Relaxed surfaces of LuCu3O6 (C2/m)

Miller indices refer to the conventional cell with roughly a = 11.5 Å, b = 6.3 Å, c = 3.8 Å, beta = 124.9°. A slab's termination, or an adsorbate's site, needn't be the most stable one. Unless it was free, the lattice is the bulk crystal's, which may come from another functional.

A (001) slab (9 Cu, 3 Lu and 18 O atoms), relaxed in r2SCAN:
30
Lattice="6.5552 0 0 3.2776 5.7485 0 0 0 22.4918" pbc="T T F"
O 6.555 2.294 7.734
O 5.157 4.664 7.777
O 7.954 4.664 7.777
Cu 3.278 0.021 8.166
Cu 4.922 2.935 8.288
Cu 8.189 2.935 8.288
Lu 6.555 0.109 8.377
O 1.957 1.161 8.653
O 4.598 1.161 8.653
O 3.278 3.55 8.944
O 6.555 0.266 10.579
O 5.209 2.625 10.862
O 7.901 2.625 10.862
Cu 1.639 0.878 11.246
Cu 4.916 0.878 11.246
Lu 3.278 3.752 11.246
Cu 6.555 3.752 11.246
O 5.209 4.879 11.63
O 7.901 4.879 11.63
O 3.278 1.489 11.913
O 3.278 3.953 13.548
O 1.32 0.594 13.838
O 5.235 0.594 13.838
Lu 3.278 1.646 14.114
Cu 4.922 4.569 14.204
Cu 8.189 4.569 14.204
Cu 6.555 1.734 14.326
O 5.157 2.839 14.715
O 7.954 2.839 14.715
O 6.555 5.209 14.758

A (001) slab with OH added as an adsorbate (9 Cu, 1 H, 3 Lu and 19 O atoms, net moment 1 μB), relaxed in r2SCAN with the first 17 atoms held:
32
Lattice="6.5552 0 0 3.2776 5.7485 0 0 0 22.4918" pbc="T T F"
O 6.555 2.294 6.484
O 5.157 4.664 6.527
O 7.954 4.664 6.527
Cu 3.278 0.021 6.916
Cu 4.922 2.935 7.038
Cu 8.189 2.935 7.038
Lu 6.555 0.109 7.127
O 1.957 1.161 7.403
O 4.598 1.161 7.403
O 3.278 3.55 7.694
O 6.555 0.266 9.329
O 5.209 2.625 9.612
O 7.901 2.625 9.612
Cu 1.639 0.878 9.996
Cu 4.916 0.878 9.996
Lu 3.278 3.752 9.996
Cu 6.555 3.752 9.996
O 5.214 4.882 10.406
O 7.89 4.88 10.444
O 3.274 1.488 10.66
O 3.28 3.929 12.254
O 5.254 0.755 12.448
O 1.312 0.736 12.58
Cu 8.186 4.687 12.819
Lu 3.349 1.68 12.867
Cu 4.888 4.66 12.951
Cu 6.513 1.82 13.132
O 5.142 2.945 13.618
O 6.529 5.275 13.556
O 7.889 2.939 13.792
H 6.923 4.101 14.872
O 7.559 3.379 15.115

A (001) slab with OH added as an adsorbate (9 Cu, 1 H, 3 Lu and 19 O atoms, net moment 1 μB), relaxed in r2SCAN with the first 17 atoms held:
32
Lattice="6.5552 0 0 3.2776 5.7485 0 0 0 22.4918" pbc="T T F"
O 6.555 2.294 6.484
O 5.157 4.664 6.527
O 7.954 4.664 6.527
Cu 3.278 0.021 6.916
Cu 4.922 2.935 7.038
Cu 8.189 2.935 7.038
Lu 6.555 0.109 7.127
O 1.957 1.161 7.403
O 4.598 1.161 7.403
O 3.278 3.55 7.694
O 6.555 0.266 9.329
O 5.209 2.625 9.612
O 7.901 2.625 9.612
Cu 1.639 0.878 9.996
Cu 4.916 0.878 9.996
Lu 3.278 3.752 9.996
Cu 6.555 3.752 9.996
O 5.212 4.879 10.39
O 7.897 4.88 10.4
O 3.279 1.497 10.663
O 3.272 4.018 12.273
O 1.299 0.682 12.501
O 5.234 0.683 12.544
Cu 8.203 4.648 12.877
Cu 4.891 4.651 12.886
Lu 3.264 1.75 12.982
Cu 6.55 1.826 13.005
O 6.546 5.251 13.327
O 5.167 2.939 13.416
O 7.928 2.939 13.407
O 3.118 0.946 15.042
H 3.793 0.447 15.516

A (001) slab with OH added as an adsorbate (9 Cu, 1 H, 3 Lu and 19 O atoms, net moment 1 μB), relaxed in r2SCAN with the first 17 atoms held:
32
Lattice="6.5552 0 0 3.2776 5.7485 0 0 0 22.4918" pbc="T T F"
O 6.555 2.294 6.484
O 5.157 4.664 6.527
O 7.954 4.664 6.527
Cu 3.278 0.021 6.916
Cu 4.922 2.935 7.038
Cu 8.189 2.935 7.038
Lu 6.555 0.109 7.127
O 1.957 1.161 7.403
O 4.598 1.161 7.403
O 3.278 3.55 7.694
O 6.555 0.266 9.329
O 5.209 2.625 9.612
O 7.901 2.625 9.612
Cu 1.639 0.878 9.996
Cu 4.916 0.878 9.996
Lu 3.278 3.752 9.996
Cu 6.555 3.752 9.996
O 5.214 4.881 10.445
O 7.898 4.881 10.404
O 3.283 1.486 10.661
O 3.261 3.923 12.257
O 5.262 0.551 12.688
O 1.425 0.596 12.752
Lu 3.333 1.756 12.859
Cu 4.924 4.55 12.986
Cu 8.295 4.532 13.095
Cu 6.611 1.706 13.16
O 5.201 2.814 13.502
O 8.023 2.817 13.647
O 6.654 4.947 13.954
O 3.473 0.425 14.774
H 2.727 0.283 15.375

A (001) slab (9 Cu, 3 Lu and 18 O atoms), relaxed in HSE06+D4 with the first 17 atoms held:
30
Lattice="6.5552 0 0 3.2776 5.7485 0 0 0 22.4918" pbc="T T F"
O 6.555 2.294 6.484
O 5.157 4.664 6.527
O 7.954 4.664 6.527
Cu 3.278 0.021 6.916
Cu 4.922 2.935 7.038
Cu 8.189 2.935 7.038
Lu 6.555 0.109 7.127
O 1.957 1.161 7.403
O 4.598 1.161 7.403
O 3.278 3.55 7.694
O 6.555 0.266 9.329
O 5.209 2.625 9.612
O 7.901 2.625 9.612
Cu 1.639 0.878 9.996
Cu 4.916 0.878 9.996
Lu 3.278 3.752 9.996
Cu 6.555 3.752 9.996
O 5.214 4.884 10.338
O 7.896 4.884 10.338
O 3.278 1.475 10.639
O 3.278 3.978 12.293
O 1.317 0.601 12.59
O 5.238 0.601 12.59
Lu 3.278 1.648 12.849
Cu 4.921 4.584 12.917
Cu 8.189 4.584 12.917
Cu 6.555 1.745 13.033
O 5.166 2.858 13.385
O 7.945 2.858 13.385
O 6.555 5.2 13.456

A (001) slab with OH added as an adsorbate (9 Cu, 1 H, 3 Lu and 19 O atoms, net moment 1 μB), relaxed in HSE06+D4 with the first 17 atoms held:
32
Lattice="6.5552 0 0 3.2776 5.7485 0 0 0 22.4918" pbc="T T F"
O 6.555 2.294 6.484
O 5.157 4.664 6.527
O 7.954 4.664 6.527
Cu 3.278 0.021 6.916
Cu 4.922 2.935 7.038
Cu 8.189 2.935 7.038
Lu 6.555 0.109 7.127
O 1.957 1.161 7.403
O 4.598 1.161 7.403
O 3.278 3.55 7.694
O 6.555 0.266 9.329
O 5.209 2.625 9.612
O 7.901 2.625 9.612
Cu 1.639 0.878 9.996
Cu 4.916 0.878 9.996
Lu 3.278 3.752 9.996
Cu 6.555 3.752 9.996
O 5.219 4.887 10.35
O 7.887 4.884 10.392
O 3.271 1.474 10.632
O 3.301 3.938 12.246
O 5.257 0.789 12.409
O 1.294 0.732 12.547
Cu 8.193 4.704 12.787
Lu 3.345 1.689 12.852
Cu 4.888 4.669 12.926
Cu 6.511 1.827 13.087
O 6.501 5.284 13.525
O 5.157 2.96 13.564
O 7.872 2.928 13.739
H 6.93 4.114 14.799
O 7.555 3.384 15.04
